Relaxed structures from a DFT study of Hf on Se's site in free-standing monolayer 2H-WSe2

They can include metastable forms and reference structures, such as a clean host or a free molecule. Learned potentials proposed many of the starting structures, and made any amorphous part.

A slab (HfSe71W36, charge -2), relaxed in HSE06:
108
Lattice="19.7233 0 0 -9.8616 17.0809 0 0 0 19" pbc="T T F"
Se 1.652 4.754 7.623
Se -0.002 1.916 7.691
Se 16.36 1.855 7.748
Se 3.331 1.877 7.781
Se 14.771 4.745 7.84
Se -1.587 4.869 7.826
Se -8.204 16.125 7.813
Se 8.203 16.129 7.834
Se 6.576 1.916 7.873
Se 9.854 1.898 7.899
Se 13.132 1.896 7.882
Se 8.224 4.749 7.888
Se 11.495 4.746 7.896
Se 4.883 4.812 7.934
Se -3.31 7.611 7.881
Se -0.006 7.605 7.885
Se 3.319 7.57 7.927
Se 6.592 7.612 7.916
Se 9.863 7.598 7.919
Se 13.136 7.597 7.905
Se -4.94 10.447 7.911
Se -1.638 10.436 7.9
Se 1.648 10.418 7.912
Se 4.93 10.438 7.917
Se 8.218 10.449 7.929
Se 11.497 10.448 7.919
Se -6.585 13.29 7.899
Se -3.282 13.273 7.9
Se 0.002 13.274 7.909
Se 3.282 13.267 7.914
Se 6.579 13.282 7.915
Se 9.854 13.294 7.902
Se -4.906 16.116 7.859
Se -1.637 16.127 7.892
Se 1.634 16.121 7.894
Se 4.904 16.107 7.87
W 18.056 2.852 9.314
W 0.011 0.086 9.434
W 1.625 2.907 9.358
W 6.572 0.012 9.533
W 16.43 0.014 9.478
W 4.905 2.846 9.507
W 14.818 2.85 9.499
W 0.219 5.631 9.49
W 3.049 5.613 9.522
W 13.152 5.676 9.547
W 16.386 5.69 9.499
W -4.93 14.239 9.545
W -8.232 14.274 9.538
W 8.227 14.272 9.548
W -6.581 17.074 9.471
W 3.282 17.076 9.54
W 11.502 2.848 9.553
W 8.207 2.853 9.554
W 6.622 5.718 9.56
W 9.859 5.685 9.568
W -1.68 8.539 9.551
W 1.645 8.518 9.559
W 8.226 8.547 9.584
W 11.504 8.546 9.575
W 14.784 8.54 9.56
W 4.974 8.555 9.584
W -6.583 11.403 9.571
W -3.28 11.382 9.567
W 0 11.375 9.571
W 3.285 11.375 9.581
W 6.563 11.392 9.586
W 9.862 11.409 9.579
W -1.646 14.233 9.56
W 1.641 14.233 9.567
W 4.929 14.236 9.56
W 0 17.079 9.556
Se 3.2 1.89 11.105
Se 16.542 1.906 11.124
Se -1.562 4.698 11.095
Se 4.859 4.769 11.142
Se 6.532 1.913 11.192
Se 9.855 1.899 11.211
Se 13.183 1.905 11.184
Se 8.216 4.734 11.236
Se 11.514 4.738 11.217
Se 14.806 4.719 11.194
Se -0.012 7.536 11.19
Se 3.279 7.533 11.212
Se -3.295 7.557 11.197
Se 6.588 7.588 11.242
Se 9.871 7.586 11.237
Se 13.151 7.577 11.219
Se -4.935 10.44 11.224
Se -1.641 10.419 11.228
Se 1.638 10.401 11.231
Se 8.222 10.454 11.241
Se 11.506 10.451 11.235
Se -6.59 13.326 11.209
Se -3.295 13.289 11.217
Se -0.004 13.282 11.224
Se 3.287 13.288 11.228
Se 6.588 13.32 11.222
Se 9.863 13.332 11.217
Se -1.657 16.142 11.209
Se 1.647 16.139 11.217
Se -8.25 16.242 11.158
Se -4.953 16.156 11.172
Se 4.952 16.157 11.183
Se 8.255 16.256 11.159
Hf -0.073 2.201 11.335
Se 4.923 10.438 11.255
Se 1.534 4.514 11.377

A slab (HfSe71W36, charge +1, net moment 1 μB), relaxed in HSE06:
108
Lattice="19.7233 0 0 -9.8616 17.0809 0 0 0 19" pbc="T T F"
Se 0.002 1.897 7.646
Se 1.643 4.823 7.739
Se 8.15 16.094 7.739
Se 3.331 1.874 7.768
Se 16.432 1.905 7.802
Se -1.652 4.743 7.803
Se 4.942 4.75 7.847
Se -0.012 7.623 7.84
Se 9.863 13.274 7.848
Se -8.177 16.107 7.769
Se 4.897 16.127 7.84
Se 6.575 1.911 7.873
Se 9.862 1.906 7.887
Se 13.149 1.909 7.871
Se 8.224 4.747 7.883
Se 11.508 4.747 7.889
Se 14.792 4.745 7.873
Se -3.296 7.585 7.872
Se 3.294 7.603 7.855
Se 6.579 7.595 7.874
Se 9.866 7.589 7.888
Se 13.148 7.588 7.889
Se -4.938 10.434 7.887
Se -1.657 10.447 7.874
Se 4.929 10.44 7.87
Se 8.218 10.433 7.875
Se 11.506 10.432 7.883
Se 1.637 10.451 7.863
Se -6.587 13.279 7.873
Se -3.296 13.285 7.879
Se -0.012 13.292 7.876
Se 3.273 13.284 7.863
Se 6.567 13.273 7.855
Se -4.917 16.124 7.854
Se -1.648 16.139 7.879
Se 1.629 16.139 7.873
W 19.691 0.014 9.323
W 1.618 2.868 9.321
W -1.55 2.791 9.411
W 3.27 0.01 9.465
W 6.558 0.01 9.531
W 9.855 0.006 9.544
W 13.147 0.007 9.524
W 11.513 2.849 9.548
W 14.823 2.84 9.517
W 4.896 2.859 9.502
W 8.211 2.852 9.546
W -3.266 5.671 9.518
W 0.01 5.682 9.453
W 3.272 5.675 9.488
W 6.569 5.695 9.533
W 13.156 5.689 9.549
W -1.65 8.539 9.525
W 1.639 8.543 9.512
W 4.928 8.54 9.531
W 8.218 8.541 9.543
W 14.795 8.533 9.548
W -3.296 11.39 9.544
W -0.007 11.389 9.533
W 3.282 11.39 9.529
W 6.573 11.39 9.531
W 9.858 11.392 9.534
W 13.141 11.391 9.546
W -4.947 14.243 9.532
W -1.655 14.24 9.541
W 1.639 14.239 9.533
W 4.926 14.236 9.512
W 8.226 14.257 9.488
W 11.477 14.259 9.503
W 6.589 17.079 9.453
W 9.862 5.694 9.551
W 11.505 8.54 9.552
Se 16.545 1.874 11.131
Se -1.568 4.661 11.131
Se 1.586 4.674 11.114
Se 8.25 16.217 11.114
Se 3.178 1.897 11.152
Se 6.535 1.912 11.185
Se 9.86 1.902 11.207
Se 13.181 1.897 11.193
Se 4.903 4.746 11.173
Se 8.207 4.748 11.207
Se 11.512 4.743 11.213
Se 14.822 4.728 11.19
Se -3.27 7.564 11.193
Se 0.001 7.563 11.154
Se 3.27 7.567 11.169
Se 6.565 7.592 11.199
Se 9.858 7.594 11.212
Se 13.154 7.587 11.213
Se -4.935 10.438 11.208
Se -1.646 10.432 11.196
Se 1.64 10.432 11.188
Se 4.926 10.441 11.192
Se 8.213 10.447 11.199
Se 11.497 10.446 11.207
Se -6.607 13.313 11.186
Se -3.304 13.294 11.201
Se -0.005 13.288 11.197
Se 3.291 13.291 11.188
Se 6.587 13.312 11.169
Se 9.846 13.309 11.173
Se -1.66 16.141 11.201
Se 1.648 16.137 11.196
Se 4.956 16.145 11.154
Se -8.273 16.229 11.153
Se -4.967 16.153 11.171
Hf 0.356 1.697 11.354

A slab (HfSe71W36), relaxed in HSE06:
108
Lattice="19.7233 0 0 -9.8616 17.0809 0 0 0 19" pbc="T T F"
Se 0.004 1.896 7.673
Se 3.339 1.868 7.786
Se 16.393 1.867 7.787
Se -1.638 4.797 7.787
Se 1.647 4.798 7.786
Se -8.166 16.103 7.786
Se 8.174 16.103 7.786
Se 6.585 1.901 7.889
Se 9.866 1.899 7.907
Se 13.147 1.901 7.89
Se 4.939 4.745 7.879
Se 8.225 4.744 7.907
Se 11.508 4.743 7.907
Se 14.793 4.744 7.88
Se -3.291 7.592 7.89
Se 0.004 7.624 7.865
Se 3.299 7.592 7.889
Se 6.581 7.59 7.906
Se 9.866 7.589 7.913
Se 13.151 7.59 7.907
Se -4.929 10.434 7.907
Se -1.643 10.444 7.896
Se 1.651 10.444 7.896
Se 4.938 10.434 7.906
Se 8.222 10.433 7.906
Se 11.51 10.433 7.907
Se -6.572 13.274 7.888
Se -3.278 13.276 7.896
Se 0.004 13.283 7.902
Se 3.286 13.276 7.896
Se 6.58 13.274 7.889
Se 9.866 13.277 7.879
Se -4.898 16.113 7.865
Se -1.631 16.129 7.896
Se 1.639 16.129 7.896
Se 4.905 16.112 7.865
W 0.004 0.029 9.369
W -1.612 2.828 9.371
W 1.62 2.829 9.369
W 3.288 0 9.473
W 6.578 -0.001 9.545
W 13.154 -0.001 9.546
W 16.443 -0.001 9.474
W 4.906 2.84 9.521
W 14.826 2.839 9.522
W -3.264 5.669 9.522
W 0.005 5.688 9.474
W 3.273 5.67 9.521
W -1.64 8.537 9.545
W 1.649 8.537 9.545
W -4.928 14.232 9.545
W 4.936 14.231 9.545
W -8.224 14.259 9.521
W 8.232 14.258 9.521
W 8.217 2.844 9.565
W 11.515 2.844 9.566
W 6.572 5.688 9.56
W 9.866 5.69 9.572
W 13.16 5.687 9.562
W -4.924 8.533 9.565
W 4.932 8.533 9.565
W 8.222 8.538 9.572
W 11.511 8.538 9.572
W -6.573 11.39 9.565
W -3.283 11.385 9.564
W 0.004 11.383 9.561
W 3.292 11.385 9.563
W 6.582 11.39 9.565
W 9.866 11.392 9.56
W -1.641 14.233 9.561
W 1.649 14.233 9.561
W 0.004 17.079 9.564
Se 3.184 1.882 11.143
Se 16.548 1.881 11.144
Se -1.573 4.656 11.144
Se 1.582 4.656 11.143
Se -8.256 16.229 11.143
Se 8.264 16.229 11.143
Se 6.542 1.897 11.204
Se 9.866 1.896 11.225
Se 13.189 1.897 11.205
Se 4.906 4.726 11.196
Se 8.213 4.739 11.228
Se 11.519 4.739 11.228
Se 14.826 4.725 11.197
Se -3.266 7.557 11.205
Se 0.005 7.558 11.18
Se 3.275 7.557 11.204
Se 6.571 7.583 11.228
Se 9.866 7.589 11.234
Se 13.161 7.583 11.228
Se -4.927 10.436 11.225
Se -1.639 10.426 11.22
Se 1.647 10.426 11.219
Se 4.935 10.436 11.225
Se 8.224 10.445 11.228
Se 11.508 10.446 11.228
Se -6.59 13.313 11.203
Se -3.291 13.288 11.219
Se 0.004 13.283 11.221
Se 3.299 13.288 11.219
Se 6.598 13.313 11.204
Se 9.866 13.316 11.195
Se -4.954 16.146 11.179
Se -1.649 16.134 11.219
Se 1.656 16.134 11.22
Se 4.962 16.145 11.18
Hf 0.007 1.894 11.327

A slab (HfSe71W36, charge -1, net moment 1 μB), relaxed in HSE06:
108
Lattice="19.7233 0 0 -9.8616 17.0809 0 0 0 19" pbc="T T F"
Se -0.006 1.903 7.667
Se 3.329 1.871 7.784
Se 16.375 1.864 7.769
Se -1.635 4.823 7.783
Se 1.642 4.798 7.76
Se -8.183 16.113 7.797
Se 8.182 16.114 7.801
Se 6.575 1.91 7.888
Se 9.856 1.902 7.906
Se 13.136 1.904 7.888
Se 8.221 4.747 7.903
Se 11.497 4.749 7.906
Se 14.779 4.747 7.866
Se 4.919 4.766 7.898
Se -3.296 7.602 7.887
Se 0.001 7.633 7.87
Se 3.296 7.603 7.895
Se 6.573 7.598 7.918
Se 9.858 7.596 7.917
Se 13.142 7.595 7.91
Se -4.939 10.442 7.912
Se -1.647 10.448 7.898
Se 4.93 10.441 7.914
Se 8.214 10.44 7.919
Se 11.498 10.442 7.913
Se 1.643 10.451 7.906
Se -6.581 13.283 7.894
Se -3.285 13.281 7.901
Se -0.002 13.29 7.906
Se 3.281 13.279 7.906
Se 6.577 13.281 7.904
Se 9.856 13.285 7.888
Se -4.904 16.117 7.864
Se -1.638 16.134 7.899
Se 1.633 16.131 7.896
Se 4.9 16.115 7.868
W -1.638 2.841 9.341
W 0.002 0.057 9.386
W 1.607 2.848 9.361
W 3.283 -0.001 9.473
W 6.568 0.007 9.543
W 13.144 0.002 9.544
W 16.438 0.008 9.473
W 4.895 2.84 9.519
W 14.822 2.845 9.512
W 0.036 5.681 9.475
W 3.216 5.684 9.522
W 16.435 5.674 9.507
W -1.647 8.544 9.546
W -4.936 14.24 9.547
W -8.233 14.264 9.528
W 8.231 14.272 9.532
W 9.863 0.003 9.563
W 11.504 2.848 9.562
W 8.21 2.852 9.564
W 6.586 5.691 9.562
W 9.856 5.694 9.573
W 13.155 5.683 9.557
W 1.649 8.541 9.55
W 4.925 8.545 9.574
W 8.218 8.542 9.579
W 11.503 8.545 9.575
W 14.793 8.536 9.563
W -3.285 11.388 9.566
W -0.011 11.393 9.566
W 3.289 11.388 9.572
W 6.568 11.392 9.576
W 9.859 11.402 9.57
W 13.138 11.399 9.569
W -1.648 14.238 9.563
W 1.642 14.241 9.565
W 4.929 14.24 9.552
Se 3.171 1.887 11.129
Se 16.544 1.893 11.132
Se -1.572 4.656 11.137
Se -8.261 16.238 11.145
Se 8.261 16.248 11.148
Se 6.532 1.906 11.201
Se 9.858 1.901 11.223
Se 13.185 1.906 11.196
Se 1.552 4.624 11.183
Se 4.884 4.74 11.179
Se 8.211 4.739 11.233
Se 11.512 4.742 11.224
Se 14.819 4.725 11.192
Se -3.275 7.555 11.196
Se -0.002 7.56 11.179
Se 3.267 7.565 11.215
Se 6.566 7.584 11.23
Se 9.863 7.592 11.237
Se 13.155 7.582 11.223
Se -4.935 10.439 11.223
Se -1.646 10.428 11.223
Se 1.637 10.431 11.222
Se 4.925 10.441 11.238
Se 8.217 10.45 11.234
Se 11.501 10.45 11.232
Se -6.596 13.321 11.207
Se -3.299 13.293 11.218
Se -0.004 13.292 11.226
Se 3.292 13.295 11.224
Se 6.593 13.322 11.209
Se 9.86 13.325 11.205
Se -1.655 16.143 11.216
Se 1.65 16.142 11.221
Se -4.96 16.153 11.179
Se 4.956 16.157 11.18
Hf -0.038 2.015 11.333

A slab (HfSe71W36, charge +1, net moment 1 μB), relaxed in rev-vdW-DF2:
108
Lattice="19.8263 0 0 -9.9132 17.1701 0 0 0 19" pbc="T T F"
Se 0.008 1.904 7.637
Se 1.656 4.844 7.734
Se 8.2 16.175 7.734
Se 3.349 1.882 7.765
Se 16.523 1.913 7.801
Se -1.656 4.766 7.802
Se 4.971 4.772 7.844
Se -0.009 7.658 7.841
Se 9.918 13.341 7.845
Se -8.218 16.192 7.766
Se 4.929 16.21 7.841
Se 6.614 1.918 7.869
Se 9.918 1.914 7.886
Se 13.221 1.916 7.869
Se 8.271 4.769 7.881
Se 11.572 4.769 7.887
Se 14.874 4.767 7.873
Se -3.31 7.624 7.869
Se 3.315 7.641 7.853
Se 6.618 7.632 7.873
Se 9.921 7.627 7.886
Se 13.221 7.626 7.888
Se -4.96 10.486 7.887
Se -1.662 10.499 7.872
Se 1.65 10.503 7.861
Se 4.959 10.492 7.869
Se 8.265 10.485 7.873
Se 11.571 10.484 7.881
Se -6.615 13.346 7.87
Se 6.606 13.34 7.853
Se -3.309 13.352 7.877
Se -0.007 13.359 7.875
Se 3.294 13.351 7.861
Se -4.939 16.206 7.851
Se -1.652 16.221 7.877
Se 1.642 16.221 7.872
W 19.794 0.016 9.342
W 1.625 2.881 9.34
W -1.548 2.8 9.433
W 3.29 0.009 9.481
W 6.597 0.008 9.549
W 13.219 0.006 9.543
W 16.546 0.001 9.471
W 14.904 2.849 9.535
W 4.924 2.868 9.517
W -3.276 5.7 9.535
W 0.012 5.702 9.471
W 3.29 5.701 9.504
W -1.657 8.581 9.543
W 1.653 8.586 9.531
W 4.958 8.581 9.549
W 3.303 11.447 9.547
W 6.613 11.447 9.549
W -4.97 14.315 9.549
W 4.956 14.307 9.53
W 8.273 14.332 9.504
W 11.544 14.334 9.518
W 9.91 0.003 9.562
W 8.257 2.864 9.564
W 11.578 2.861 9.567
W 6.607 5.722 9.551
W 9.918 5.721 9.57
W 13.228 5.717 9.567
W -4.95 8.575 9.567
W 8.265 8.583 9.561
W 11.57 8.582 9.57
W -3.309 11.448 9.563
W -0.002 11.445 9.552
W 9.914 11.449 9.551
W 13.213 11.449 9.564
W -1.659 14.313 9.559
W 1.652 14.311 9.552
Se 3.194 1.906 11.185
Se 6.57 1.92 11.223
Se 9.915 1.909 11.245
Se 13.254 1.905 11.232
Se 16.637 1.883 11.172
Se -1.573 4.681 11.172
Se 1.6 4.696 11.155
Se 14.905 4.749 11.226
Se 4.932 4.766 11.208
Se 8.253 4.77 11.244
Se -3.284 7.601 11.232
Se 0.005 7.597 11.19
Se 3.291 7.602 11.206
Se 6.603 7.628 11.237
Se -4.957 10.491 11.245
Se -1.65 10.485 11.235
Se 1.653 10.484 11.227
Se 4.956 10.493 11.229
Se 8.261 10.499 11.237
Se 11.561 10.499 11.245
Se -6.638 13.383 11.224
Se -3.318 13.362 11.239
Se 0 13.355 11.234
Se 3.312 13.359 11.227
Se 6.627 13.38 11.206
Se 9.904 13.378 11.208
Se -4.991 16.236 11.208
Se -1.665 16.224 11.238
Se 1.66 16.219 11.234
Se 4.989 16.229 11.19
Se -8.315 16.314 11.186
Se 8.298 16.298 11.155
Se 11.576 4.765 11.251
Se 9.914 7.631 11.25
Se 13.226 7.624 11.251
Hf 0.312 1.732 11.363

A slab (HfSe71W36), relaxed in rev-vdW-DF2:
108
Lattice="19.8263 0 0 -9.9132 17.1701 0 0 0 19" pbc="T T F"
Se 0 1.908 7.66
Se 3.349 1.88 7.773
Se 16.479 1.882 7.775
Se -1.651 4.82 7.775
Se 1.651 4.821 7.773
Se -8.216 16.192 7.774
Se 8.216 16.192 7.774
Se 6.616 1.912 7.875
Se 9.914 1.911 7.895
Se 13.211 1.912 7.877
Se 4.959 4.771 7.866
Se 8.263 4.77 7.894
Se 11.564 4.77 7.895
Se 14.868 4.771 7.868
Se -3.312 7.634 7.877
Se 3.312 7.635 7.875
Se 6.611 7.632 7.894
Se 9.913 7.631 7.901
Se 13.216 7.632 7.895
Se 0 7.663 7.854
Se -4.959 10.491 7.895
Se -1.656 10.501 7.884
Se 1.655 10.501 7.884
Se 4.959 10.492 7.895
Se 8.261 10.491 7.894
Se 11.565 10.491 7.895
Se -6.609 13.346 7.876
Se -3.299 13.348 7.884
Se 3.299 13.348 7.884
Se 6.609 13.347 7.876
Se 0 13.355 7.89
Se 9.913 13.352 7.867
Se -4.929 16.2 7.854
Se -1.644 16.215 7.884
Se 1.644 16.215 7.884
Se 4.929 16.201 7.855
W 0 0.036 9.383
W -1.62 2.843 9.384
W 1.623 2.844 9.38
W 3.298 0.004 9.481
W 16.529 0.004 9.482
W 4.927 2.853 9.527
W 14.901 2.853 9.529
W -3.281 5.701 9.529
W 0 5.715 9.481
W 3.282 5.702 9.526
W -8.268 14.339 9.528
W 8.268 14.339 9.528
W 6.608 0.002 9.552
W 9.913 0 9.572
W 13.218 0.002 9.553
W 8.255 2.861 9.572
W 11.572 2.861 9.573
W 6.602 5.719 9.567
W 9.913 5.722 9.579
W 13.225 5.719 9.568
W -4.953 8.579 9.573
W -1.653 8.584 9.553
W 1.653 8.584 9.552
W 4.953 8.58 9.572
W 8.26 8.586 9.579
W 11.567 8.586 9.58
W -3.305 11.447 9.572
W 0 11.444 9.569
W 3.304 11.447 9.571
W -6.612 11.452 9.573
W 6.612 11.453 9.573
W 9.913 11.455 9.568
W -4.958 14.308 9.553
W -1.654 14.31 9.569
W 1.654 14.31 9.569
W 4.958 14.308 9.553
Se 3.198 1.895 11.173
Se 6.572 1.91 11.231
Se 13.255 1.909 11.232
Se 16.631 1.895 11.174
Se -1.586 4.682 11.175
Se 1.588 4.683 11.172
Se 4.926 4.752 11.219
Se 14.901 4.751 11.221
Se -3.287 7.598 11.232
Se 0 7.597 11.206
Se 3.288 7.598 11.231
Se -1.652 10.483 11.247
Se 1.651 10.483 11.247
Se -6.629 13.386 11.232
Se -3.313 13.36 11.247
Se 0 13.354 11.249
Se 3.313 13.36 11.247
Se 6.629 13.386 11.232
Se 9.913 13.39 11.221
Se -4.985 16.233 11.206
Se -1.661 16.221 11.247
Se 1.661 16.221 11.248
Se 4.986 16.233 11.207
Se -8.303 16.316 11.175
Se 8.304 16.316 11.174
Hf 0.006 1.909 11.34
Se 9.913 1.908 11.252
Se 8.251 4.766 11.254
Se 11.575 4.766 11.255
Se 6.601 7.624 11.254
Se 9.913 7.631 11.26
Se 13.225 7.624 11.255
Se -4.957 10.493 11.252
Se 4.957 10.493 11.252
Se 8.263 10.503 11.255
Se 11.563 10.503 11.255

A slab (HfSe71W36, charge -2), relaxed in rev-vdW-DF2:
108
Lattice="19.8263 0 0 -9.9132 17.1701 0 0 0 19" pbc="T T F"
Se 1.653 4.793 7.64
Se -0.001 1.925 7.675
Se 16.456 1.869 7.741
Se 3.342 1.89 7.762
Se 14.851 4.768 7.829
Se -1.612 4.869 7.803
Se -8.245 16.209 7.8
Se -4.936 16.202 7.848
Se 8.245 16.219 7.821
Se 6.608 1.923 7.864
Se 9.907 1.911 7.885
Se 13.205 1.91 7.873
Se 4.919 4.822 7.908
Se 8.266 4.771 7.876
Se 11.556 4.771 7.884
Se -3.318 7.643 7.87
Se 3.327 7.616 7.912
Se 6.619 7.645 7.902
Se 9.911 7.638 7.903
Se 13.209 7.635 7.892
Se 0.001 7.655 7.861
Se -4.966 10.498 7.895
Se -1.645 10.49 7.888
Se 1.656 10.482 7.893
Se 4.949 10.494 7.896
Se 8.258 10.502 7.913
Se 11.556 10.5 7.903
Se -3.3 13.343 7.886
Se 0.001 13.35 7.894
Se 3.299 13.342 7.899
Se 6.614 13.35 7.904
Se -6.619 13.357 7.885
Se 9.904 13.365 7.885
Se -1.644 16.214 7.882
Se 1.644 16.207 7.879
Se 4.93 16.195 7.856
W 18.161 2.855 9.34
W 0.012 0.092 9.44
W 1.628 2.917 9.365
W 3.295 0 9.481
W 6.602 0.01 9.542
W 16.515 0.017 9.487
W 4.922 2.856 9.514
W 14.906 2.866 9.51
W 3.107 5.644 9.528
W 0.159 5.678 9.492
W 16.484 5.705 9.507
W -8.276 14.345 9.542
W 3.3 17.164 9.548
W 9.92 0.002 9.564
W 8.252 2.866 9.563
W 11.559 2.862 9.562
W 6.648 5.738 9.567
W 9.908 5.717 9.575
W 13.225 5.704 9.556
W -1.669 8.576 9.556
W 1.648 8.573 9.564
W 4.988 8.605 9.588
W 8.263 8.588 9.589
W 11.564 8.588 9.581
W 14.867 8.583 9.567
W -3.3 11.441 9.572
W 0.003 11.44 9.576
W 3.301 11.437 9.586
W 6.588 11.443 9.591
W 9.913 11.47 9.583
W 13.207 11.458 9.577
W -4.957 14.313 9.552
W -1.657 14.307 9.567
W 1.649 14.311 9.573
W 4.954 14.314 9.566
W 8.272 14.352 9.553
Se 3.202 1.903 11.144
Se -1.578 4.708 11.143
Se 6.563 1.921 11.22
Se 9.907 1.911 11.243
Se 13.256 1.917 11.213
Se 16.628 1.913 11.164
Se 14.887 4.744 11.226
Se 4.894 4.781 11.18
Se 11.574 4.764 11.245
Se -3.302 7.59 11.222
Se -0.006 7.584 11.22
Se 3.291 7.578 11.232
Se 13.224 7.618 11.246
Se -6.625 13.393 11.234
Se -3.312 13.358 11.244
Se 6.624 13.388 11.243
Se 9.913 13.403 11.242
Se -4.982 16.24 11.202
Se -1.664 16.228 11.235
Se 1.658 16.224 11.247
Se 4.979 16.243 11.214
Se -8.296 16.325 11.187
Se 8.301 16.344 11.188
Se 8.258 4.759 11.263
Se 6.614 7.625 11.265
Se 9.918 7.628 11.263
Se -4.96 10.492 11.251
Se -1.648 10.472 11.251
Se 1.647 10.465 11.26
Se 4.942 10.494 11.286
Se 8.263 10.507 11.265
Se 11.563 10.503 11.261
Se -0.004 13.356 11.252
Se 3.305 13.361 11.254
Hf -0.037 2.185 11.36
Se 1.544 4.581 11.357
